Relaxed structures from a DFT study of N on C's site at the 30° Shockley partial in C (Fd-3m)

They can include metastable forms and reference structures, such as a clean host or a free molecule. Learned potentials proposed many of the starting structures, and made any amorphous part.

The defect in the dipole's cell (C575N, charge +1), relaxed in r2SCAN:
576
Lattice="13.4648 -12.3769 0.6472 12.7765 12.3769 -0.4994 0 0 10.0687" pbc="T T T"
C 7.856 5.919 -0.176
C 10.813 3.852 -0.057
C 16.621 4.382 -0.077
C 12.256 5.909 -0.054
C 16.611 5.913 -0.087
C 9.328 6.43 -0.109
C 18.055 6.432 -0.129
C 9.341 7.983 -0.091
C 9.402 1.783 -0.024
C 13.777 1.8 0.011
C 10.849 2.31 -0.018
C 15.212 2.32 -0.013
C 15.181 3.86 -0.045
C 12.267 4.367 -0.045
C 13.711 6.421 -0.05
C 13.719 7.961 -0.035
C 10.816 8.487 -0.041
C 15.169 8.47 -0.044
C 10.855 10.032 0.008
C 15.192 10.009 -0.007
C 12.328 10.545 0.034
C 8.116 -0.292 0.133
C 12.399 -0.262 0.084
C 9.508 0.238 0.076
C 8.142 -1.854 0.205
C 18.38 -4.36 0.307
C 6.736 -3.942 0.311
C 6.735 -2.455 0.303
C 5.28 -4.429 0.374
C 19.855 -3.83 0.377
C 19.85 -2.253 0.359
C 3.85 -1.86 0.468
C 21.377 -1.775 0.602
C 3.883 -0.282 0.561
C 2.501 0.251 0.625
C 2.628 1.815 0.743
C 25.873 -0.265 0.768
C 21.485 -0.224 0.849
C 24.45 0.271 0.799
C 4.129 2.317 0.805
C 4.161 3.864 0.864
C 21.667 2.382 0.99
C 21.684 3.913 1.01
C 5.644 4.359 0.978
C 7.121 6.446 1.045
C 20.23 1.904 1.115
C 8.607 3.843 1.139
C 18.788 4.411 1.109
C 18.783 5.931 1.106
C 6.025 -0.437 1.201
C 7.182 1.745 1.155
C 15.95 1.81 1.247
C 8.638 2.295 1.187
C 17.377 2.34 1.2
C 13.003 3.854 1.224
C 17.352 3.877 1.169
C 10.07 4.365 1.179
C 14.45 4.37 1.214
C 10.062 5.913 1.168
C 14.438 5.908 1.205
C 11.526 6.424 1.199
C 15.885 6.422 1.185
C 11.538 7.969 1.218
C 15.889 7.954 1.194
C 13.001 8.479 1.235
C 14.58 -0.256 1.332
C 18.893 -0.21 1.313
C 11.659 0.252 1.333
C 16.011 0.267 1.304
C 11.594 1.795 1.266
C 13.037 2.313 1.257
C 13.035 10.022 1.278
C 14.491 10.537 1.28
C 11.749 -10.54 1.382
C 13.207 -10.027 1.387
C 13.239 -8.484 1.43
C 14.703 -7.974 1.447
C 13.236 -3.859 1.441
C 13.201 -2.318 1.407
C 10.289 -1.815 1.417
C 14.645 -1.8 1.398
C 10.228 -0.271 1.36
C 7.346 0.203 1.351
C 10.351 -7.958 1.47
C 10.354 -6.425 1.48
C 14.713 -6.429 1.465
C 11.802 -5.912 1.46
C 16.178 -5.919 1.496
C 11.789 -4.374 1.451
C 16.168 -4.37 1.486
C 8.887 -3.882 1.496
C 17.632 -3.848 1.525
C 8.861 -2.344 1.464
C 17.599 -2.301 1.477
C 6.008 -1.909 1.55
C 19.056 -1.751 1.509
C 20.216 0.431 1.463
C 19.118 -6.451 1.62
C 7.456 -5.936 1.559
C 7.451 -4.416 1.556
C 20.595 -4.364 1.686
C 4.557 -3.917 1.657
C 4.572 -2.393 1.672
C 22.078 -3.87 1.8
C 4.736 0.213 1.794
C 22.112 -2.319 1.86
C 23.609 -1.821 1.923
C 1.781 -0.272 1.865
C 0.362 0.259 1.901
C 23.738 -0.255 2.045
N 22.365 0.276 2.109
C 4.864 1.765 2.059
C 22.393 1.884 2.199
C 6.385 2.247 2.304
C 6.385 3.824 2.286
C 20.959 4.425 2.291
C 7.856 5.919 2.341
C 19.503 2.45 2.362
C 19.503 3.937 2.353
C 7.858 4.355 2.357
C 16.623 4.381 2.44
C 16.612 5.913 2.43
C 9.327 6.431 2.408
C 18.057 6.431 2.388
C 9.34 7.985 2.427
C 18.124 0.288 2.531
C 9.394 1.782 2.496
C 13.779 1.8 2.527
C 18.097 1.849 2.459
C 10.846 2.308 2.501
C 15.215 2.32 2.504
C 10.812 3.851 2.46
C 15.183 3.859 2.472
C 12.267 4.367 2.472
C 12.256 5.909 2.463
C 13.712 6.422 2.467
C 13.721 7.962 2.482
C 10.814 8.488 2.477
C 15.174 8.473 2.473
C 10.852 10.032 2.531
C 15.205 10.014 2.508
C 13.912 -10.55 2.632
C 12.406 -0.261 2.6
C 16.731 -0.243 2.589
C 9.469 0.24 2.607
C 13.84 0.257 2.58
C 12.324 10.545 2.553
C 11.054 -10.018 2.672
C 15.386 -10.035 2.656
C 11.069 -8.472 2.709
C 15.424 -8.492 2.706
C 12.522 -7.967 2.699
C 12.528 -6.426 2.714
C 13.983 -5.914 2.718
C 9.618 -4.386 2.742
C 13.971 -4.372 2.709
C 11.058 -3.864 2.71
C 15.426 -3.857 2.721
C 11.027 -2.324 2.677
C 15.39 -2.315 2.682
C 8.119 -1.835 2.727
C 12.462 -1.804 2.654
C 16.836 -1.788 2.688
C 8.024 -0.301 2.661
C 16.899 -7.988 2.755
C 8.184 -6.436 2.794
C 16.911 -6.436 2.774
C 9.629 -5.917 2.752
C 18.383 -5.924 2.841
C 18.381 -4.361 2.824
C 6.717 -3.899 2.833
C 6.701 -2.354 2.824
C 5.277 -4.42 2.892
C 19.859 -3.833 2.894
C 19.859 -2.264 2.872
C 3.885 -1.859 2.982
C 21.399 -1.78 3.108
C 3.988 -0.302 3.065
C 2.549 0.246 3.124
C 20.272 0.431 3.173
C 25.865 -0.264 3.289
C 21.577 -0.225 3.326
C 24.442 0.272 3.335
C 2.639 1.81 3.254
C 4.134 2.309 3.317
C 4.164 3.861 3.378
C 20.255 1.902 3.539
C 21.676 2.392 3.497
C 21.688 3.918 3.519
C 5.645 4.357 3.493
C 18.788 4.412 3.637
C 18.783 5.932 3.63
C 7.121 6.446 3.562
C 7.16 1.738 3.682
C 8.631 2.289 3.706
C 17.375 2.34 3.724
C 8.603 3.84 3.657
C 13.004 3.854 3.74
C 17.351 3.878 3.692
C 10.069 4.363 3.696
C 14.45 4.37 3.73
C 10.061 5.913 3.685
C 14.438 5.907 3.721
C 11.526 6.424 3.716
C 15.884 6.421 3.702
C 11.538 7.969 3.735
C 15.887 7.952 3.713
C 18.971 -0.21 3.764
C 11.663 0.252 3.842
C 16.004 0.266 3.831
C 11.596 1.795 3.781
C 15.949 1.81 3.77
C 13.038 2.313 3.774
C 13.002 8.479 3.751
C 13.036 10.022 3.793
C 14.494 10.537 3.793
C 11.747 -10.539 3.91
C 13.206 -10.026 3.907
C 13.239 -8.483 3.949
C 13.201 -2.318 3.925
C 10.29 -1.815 3.929
C 14.643 -1.8 3.918
C 10.235 -0.27 3.867
C 14.576 -0.256 3.857
C 7.27 0.201 3.936
C 10.353 -7.955 3.987
C 14.702 -7.973 3.965
C 10.355 -6.424 3.997
C 14.713 -6.429 3.983
C 11.802 -5.911 3.978
C 16.178 -5.917 4.014
C 11.789 -4.374 3.968
C 16.17 -4.368 4.003
C 8.887 -3.882 4.007
C 13.235 -3.859 3.958
C 17.636 -3.846 4.042
C 8.863 -2.345 3.975
C 17.607 -2.295 3.992
C 19.079 -1.744 4.017
C 19.118 -6.452 4.136
C 7.457 -5.936 4.069
C 7.451 -4.417 4.063
C 20.594 -4.363 4.205
C 4.553 -3.92 4.179
C 4.562 -2.401 4.208
C 5.983 -1.906 4.16
C 22.075 -3.866 4.32
C 22.108 -2.314 4.384
C 23.602 -1.816 4.447
C 1.792 -0.273 4.37
C 4.657 0.219 4.378
C 0.371 0.259 4.408
C 5.969 -0.434 4.525
C 23.692 -0.252 4.578
C 22.26 0.303 4.632
C 4.842 1.775 4.588
C 22.358 1.857 4.72
C 6.378 2.259 4.824
C 6.381 3.827 4.805
C 20.962 4.415 4.808
C 19.536 2.35 4.877
C 19.522 3.895 4.866
C 7.857 4.356 4.874
C 7.856 5.919 4.858
C 16.611 5.913 4.947
C 9.328 6.431 4.924
C 18.055 6.432 4.905
C 9.341 7.984 4.943
C 18.215 0.296 5.039
C 9.402 1.783 5.01
C 13.777 1.8 5.045
C 18.119 1.83 4.971
C 10.849 2.31 5.017
C 15.212 2.32 5.022
C 10.813 3.852 4.977
C 15.181 3.86 4.989
C 12.267 4.368 4.989
C 16.621 4.382 4.957
C 12.256 5.909 4.981
C 13.711 6.421 4.985
C 13.719 7.961 5
C 10.816 8.487 4.993
C 15.169 8.47 4.991
C 10.856 10.03 5.045
C 15.192 10.01 5.027
C 13.916 -10.55 5.146
C 12.399 -0.261 5.119
C 16.77 -0.245 5.092
C 9.508 0.238 5.11
C 13.833 0.256 5.098
C 12.329 10.545 5.068
C 11.037 -10.016 5.194
C 15.389 -10.037 5.171
C 11.066 -8.476 5.228
C 15.425 -8.493 5.222
C 12.52 -7.966 5.217
C 12.528 -6.426 5.232
C 13.983 -5.914 5.236
C 13.972 -4.372 5.226
C 11.056 -3.864 5.227
C 15.428 -3.856 5.238
C 11.023 -2.324 5.195
C 15.393 -2.313 5.198
C 8.142 -1.854 5.24
C 12.459 -1.805 5.172
C 16.845 -1.787 5.202
C 8.116 -0.292 5.168
C 16.9 -7.99 5.271
C 8.182 -6.436 5.311
C 16.912 -6.437 5.29
C 9.627 -5.918 5.269
C 9.615 -4.385 5.259
C 18.38 -4.361 5.342
C 6.736 -3.942 5.346
C 6.734 -2.455 5.337
C 18.383 -5.925 5.358
C 5.28 -4.429 5.408
C 19.854 -3.83 5.412
C 19.853 -2.254 5.395
C 3.85 -1.86 5.502
C 21.374 -1.771 5.639
C 3.883 -0.282 5.595
C 2.501 0.251 5.659
C 25.877 -0.264 5.799
C 24.459 0.268 5.837
C 2.627 1.815 5.777
C 4.129 2.317 5.839
C 21.499 -0.22 5.901
C 4.161 3.863 5.899
C 21.667 2.389 6.029
C 21.683 3.913 6.043
C 5.644 4.359 6.012
C 20.231 1.904 6.149
C 18.788 4.412 6.144
C 18.783 5.931 6.14
C 7.121 6.445 6.079
C 6.025 -0.437 6.236
C 7.182 1.745 6.189
C 8.638 2.295 6.221
C 17.377 2.34 6.235
C 8.607 3.843 6.173
C 17.352 3.877 6.203
C 10.07 4.365 6.213
C 14.45 4.37 6.248
C 10.062 5.914 6.202
C 14.438 5.908 6.239
C 11.526 6.425 6.234
C 15.885 6.422 6.219
C 15.889 7.954 6.229
C 18.892 -0.208 6.348
C 16.011 0.267 6.339
C 11.594 1.795 6.3
C 15.95 1.81 6.281
C 13.037 2.313 6.292
C 13.003 3.854 6.258
C 11.538 7.969 6.252
C 13.001 8.479 6.269
C 13.035 10.022 6.312
C 14.491 10.537 6.314
C 11.75 -10.54 6.421
C 13.207 -10.026 6.422
C 13.202 -2.317 6.441
C 14.645 -1.8 6.433
C 10.228 -0.271 6.394
C 14.58 -0.256 6.366
C 7.346 0.203 6.386
C 11.659 0.252 6.367
C 13.24 -8.483 6.465
C 10.351 -7.957 6.506
C 14.703 -7.974 6.481
C 10.354 -6.425 6.515
C 14.713 -6.429 6.5
C 11.802 -5.912 6.495
C 16.178 -5.919 6.531
C 11.789 -4.374 6.485
C 16.169 -4.371 6.52
C 8.887 -3.882 6.53
C 13.236 -3.858 6.475
C 8.861 -2.344 6.498
C 17.6 -2.301 6.512
C 10.289 -1.815 6.452
C 19.056 -1.751 6.543
C 20.212 0.432 6.497
C 7.456 -5.936 6.594
C 7.451 -4.416 6.59
C 17.632 -3.849 6.56
C 6.008 -1.909 6.584
C 19.118 -6.452 6.654
C 20.595 -4.365 6.721
C 4.557 -3.917 6.691
C 4.572 -2.393 6.706
C 22.078 -3.869 6.834
C 4.735 0.213 6.829
C 22.111 -2.323 6.894
C 1.781 -0.271 6.899
C 0.363 0.259 6.936
C 23.612 -1.821 6.956
C 23.737 -0.256 7.075
C 22.357 0.278 7.138
C 4.864 1.765 7.094
C 22.39 1.855 7.232
C 6.385 2.247 7.338
C 6.384 3.824 7.321
C 20.959 4.425 7.326
C 19.504 2.451 7.396
C 19.503 3.937 7.388
C 7.858 4.355 7.391
C 7.856 5.919 7.375
C 9.327 6.431 7.443
C 18.057 6.431 7.423
C 9.394 1.782 7.53
C 18.097 1.849 7.493
C 10.846 2.308 7.535
C 15.215 2.32 7.538
C 10.812 3.851 7.495
C 15.183 3.859 7.506
C 12.267 4.367 7.507
C 16.624 4.381 7.474
C 12.256 5.909 7.498
C 16.612 5.913 7.464
C 13.712 6.422 7.502
C 9.34 7.984 7.461
C 13.721 7.963 7.517
C 10.815 8.487 7.512
C 15.174 8.473 7.507
C 15.205 10.014 7.542
C 12.406 -0.261 7.635
C 16.73 -0.243 7.623
C 9.469 0.24 7.641
C 13.84 0.257 7.615
C 18.122 0.288 7.565
C 13.78 1.8 7.562
C 10.853 10.031 7.562
C 12.324 10.545 7.588
C 13.912 -10.55 7.666
C 11.048 -10.013 7.707
C 15.385 -10.035 7.69
C 11.071 -8.474 7.743
C 15.424 -8.492 7.741
C 12.521 -7.965 7.734
C 12.529 -6.425 7.749
C 13.972 -4.372 7.744
C 11.058 -3.864 7.744
C 11.026 -2.325 7.712
C 15.39 -2.315 7.716
C 12.462 -1.804 7.688
C 16.836 -1.788 7.722
C 8.024 -0.301 7.695
C 16.899 -7.988 7.79
C 8.184 -6.436 7.829
C 16.911 -6.436 7.808
C 9.629 -5.917 7.786
C 13.983 -5.914 7.753
C 9.618 -4.386 7.776
C 15.426 -3.857 7.756
C 8.119 -1.835 7.762
C 18.383 -5.925 7.875
C 5.277 -4.42 7.926
C 18.381 -4.361 7.858
C 6.717 -3.899 7.867
C 19.857 -3.833 7.928
C 6.701 -2.354 7.858
C 19.86 -2.266 7.908
C 3.885 -1.859 8.017
C 21.395 -1.782 8.144
C 3.987 -0.302 8.1
C 2.548 0.246 8.159
C 20.268 0.429 8.208
C 25.866 -0.263 8.327
C 2.639 1.81 8.289
C 21.577 -0.228 8.354
C 24.446 0.269 8.362
C 4.134 2.309 8.352
C 4.164 3.861 8.413
C 21.677 2.396 8.525
C 5.645 4.357 8.528
C 20.256 1.901 8.572
C 21.687 3.915 8.554
C 7.121 6.446 8.597
C 7.16 1.738 8.716
C 8.631 2.289 8.741
C 8.603 3.84 8.691
C 17.352 3.878 8.727
C 10.069 4.363 8.73
C 18.788 4.412 8.671
C 10.061 5.912 8.719
C 18.783 5.931 8.665
C 15.884 6.421 8.736
C 15.887 7.952 8.747
C 18.968 -0.207 8.797
C 11.596 1.795 8.816
C 15.949 1.81 8.804
C 13.038 2.313 8.808
C 17.375 2.34 8.758
C 13.004 3.854 8.775
C 14.45 4.37 8.765
C 14.438 5.907 8.756
C 11.526 6.424 8.751
C 11.538 7.969 8.769
C 13.001 8.479 8.786
C 13.036 10.022 8.827
C 14.494 10.537 8.828
C 11.746 -10.541 8.94
C 13.204 -10.026 8.941
C 10.235 -0.27 8.902
C 14.576 -0.256 8.891
C 11.663 0.252 8.876
C 16.004 0.266 8.866
C 13.239 -8.483 8.982
C 10.352 -7.956 9.02
C 14.702 -7.973 8.999
C 10.355 -6.425 9.032
C 14.713 -6.429 9.017
C 11.802 -5.911 9.012
C 16.178 -5.917 9.048
C 11.789 -4.374 9.003
C 16.17 -4.369 9.037
C 8.887 -3.882 9.041
C 13.235 -3.859 8.993
C 8.863 -2.345 9.01
C 13.201 -2.318 8.96
C 17.606 -2.295 9.026
C 10.29 -1.815 8.963
C 14.643 -1.8 8.952
C 19.077 -1.743 9.049
C 7.27 0.201 8.97
C 7.457 -5.937 9.103
C 7.451 -4.417 9.097
C 17.635 -3.846 9.076
C 19.118 -6.452 9.17
C 20.594 -4.363 9.239
C 4.553 -3.92 9.213
C 4.562 -2.401 9.242
C 5.983 -1.906 9.195
C 22.076 -3.867 9.355
C 22.108 -2.316 9.413
C 1.791 -0.273 9.406
C 4.657 0.219 9.412
C 0.37 0.259 9.443
C 23.601 -1.817 9.478
C 5.969 -0.434 9.559
C 23.69 -0.254 9.609
C 4.842 1.775 9.623
C 22.255 0.299 9.669
C 22.358 1.855 9.749
C 6.381 3.827 9.839
C 20.962 4.414 9.842
C 6.378 2.259 9.859
C 19.537 2.349 9.908
C 19.522 3.894 9.901
C 7.857 4.355 9.909
C 18.119 1.83 10.006
C 16.77 -0.245 10.127
C 13.833 0.256 10.133
C 18.214 0.296 10.071
C 13.916 -10.55 10.18
C 11.036 -10.017 10.224
C 15.388 -10.037 10.205
C 11.023 -2.324 10.229
C 15.393 -2.313 10.232
C 12.459 -1.805 10.206
C 16.845 -1.787 10.237
C 11.066 -8.476 10.26
C 15.425 -8.493 10.256
C 12.52 -7.967 10.251
C 16.9 -7.99 10.306
C 8.182 -6.436 10.346
C 12.528 -6.426 10.266
C 16.912 -6.436 10.325
C 9.627 -5.918 10.303
C 13.983 -5.914 10.27
C 9.615 -4.385 10.294
C 13.972 -4.372 10.261
C 11.056 -3.864 10.261
C 15.427 -3.856 10.273
C 18.383 -5.925 10.392
